Relaxed crystal structures

LiCuVO4 (Imma), relaxed in r2SCAN+U:
{"group": "Imma", "cell": {"a": 5.639, "b": 5.739, "c": 8.769}, "sites": [["Cu", "4a", 0, 0, 0], ["V", "4e", 0, 0.25, 0.6165], ["Li", "4c", 0.25, 0.25, 0.25], ["O", "8h", 0, -0.0135, 0.273], ["O", "8i", 0.2366, 0.25, -0.001]]}

CuMgVO4 (Imma), relaxed in r2SCAN+U:
{"group": "Imma", "cell": {"a": 6.218, "b": 5.825, "c": 8.088}, "sites": [["Cu", "4a", 0, 0, 0], ["V", "4e", 0, 0.25, 0.6323], ["Mg", "4c", 0.25, 0.25, 0.25], ["O", "8h", 0, 0.0065, 0.245], ["O", "8i", 0.2777, 0.25, -0.0092]]}

LiGeVO4 (Imma), relaxed in r2SCAN+U:
{"group": "Imma", "cell": {"a": 5.745, "b": 5.887, "c": 8.058}, "sites": [["V", "4a", 0, 0, 0], ["Ge", "4e", 0, 0.25, 0.634], ["Li", "4c", 0.25, 0.25, 0.25], ["O", "8h", 0, -0.0027, 0.2428], ["O", "8i", 0.2483, 0.25, -0.0035]]}

NaHgVO4 (Imma), relaxed in r2SCAN+U:
{"group": "Imma", "cell": {"a": 6.944, "b": 6.422, "c": 8.456}, "sites": [["Hg", "4a", 0, 0, 0], ["V", "4e", 0, 0.25, 0.6444], ["Na", "4c", 0.25, 0.25, 0.25], ["O", "8h", 0, -0.0147, 0.2411], ["O", "8i", 0.3055, 0.25, -0.0286]]}

LiHgVO4 (Imma), relaxed in r2SCAN+U:
{"group": "Imma", "cell": {"a": 6.628, "b": 6.369, "c": 8.134}, "sites": [["Hg", "4a", 0, 0, 0], ["V", "4e", 0, 0.25, 0.6234], ["Li", "4c", 0.25, 0.25, 0.25], ["O", "8h", 0, -0.0188, 0.2573], ["O", "8i", 0.2943, 0.25, 0]]}

Cu2VO4 (I41/amd), relaxed in r2SCAN+U:
{"group": "I4_1/amd", "origin": 2, "cell": {"a": 5.606, "c": 9.965}, "sites": [["Cu", "8c", 0, 0, 0], ["V", "4b", 0, 0.25, 0.375], ["O", "16h", 0, 0.006, 0.7237]]}

Cu2WO4 (I41/amd), relaxed in r2SCAN+U:
{"group": "I4_1/amd", "origin": 2, "cell": {"a": 5.783, "c": 11.067}, "sites": [["Cu", "8c", 0, 0, 0], ["W", "4b", 0, 0.25, 0.375], ["O", "16h", 0, 0.005, 0.7185]]}

LiFeVO4 (Imma), relaxed in r2SCAN+U:
{"group": "Imma", "cell": {"a": 5.902, "b": 5.985, "c": 8.205}, "sites": [["Fe", "4a", 0, 0, 0], ["Li", "4e", 0, 0.25, 0.6234], ["V", "4c", 0.25, 0.25, 0.25], ["O", "8h", 0, 0.0299, 0.244], ["O", "8i", 0.2306, 0.25, 0.021]]}

LiGaVO4 (Imma), relaxed in r2SCAN:
{"group": "Imma", "cell": {"a": 5.793, "b": 5.814, "c": 8.411}, "sites": [["Ga", "4a", 0, 0, 0], ["Li", "4e", 0, 0.25, 0.6158], ["V", "4c", 0.25, 0.25, 0.25], ["O", "8h", 0, 0.0307, 0.2445], ["O", "8i", 0.2246, 0.25, 0.0168]]}

LiFeVO4 (Imma), relaxed in r2SCAN+U:
{"group": "Imma", "cell": {"a": 5.954, "b": 5.812, "c": 8.069}, "sites": [["Li", "4a", 0, 0, 0], ["Fe", "4e", 0, 0.25, 0.6184], ["V", "4c", 0.25, 0.25, 0.25], ["O", "8h", 0, 0.0214, 0.2502], ["O", "8i", 0.2487, 0.25, 0.0223]]}

MgZnVO4 (Imma), relaxed in r2SCAN:
{"group": "Imma", "cell": {"a": 5.902, "b": 5.958, "c": 8.274}, "sites": [["Mg", "4a", 0, 0, 0], ["Zn", "4e", 0, 0.25, 0.619], ["V", "4c", 0.25, 0.25, 0.25], ["O", "8h", 0, 0.0247, 0.2486], ["O", "8i", 0.2368, 0.25, 0.0258]]}

ZnCoVO4 (Imma), relaxed in r2SCAN+U:
{"group": "Imma", "cell": {"a": 5.961, "b": 5.922, "c": 8.356}, "sites": [["Co", "4a", 0, 0, 0], ["Zn", "4e", 0, 0.25, 0.6183], ["V", "4c", 0.25, 0.25, 0.25], ["O", "8h", 0, 0.0273, 0.2527], ["O", "8i", 0.2394, 0.25, 0.0257]]}
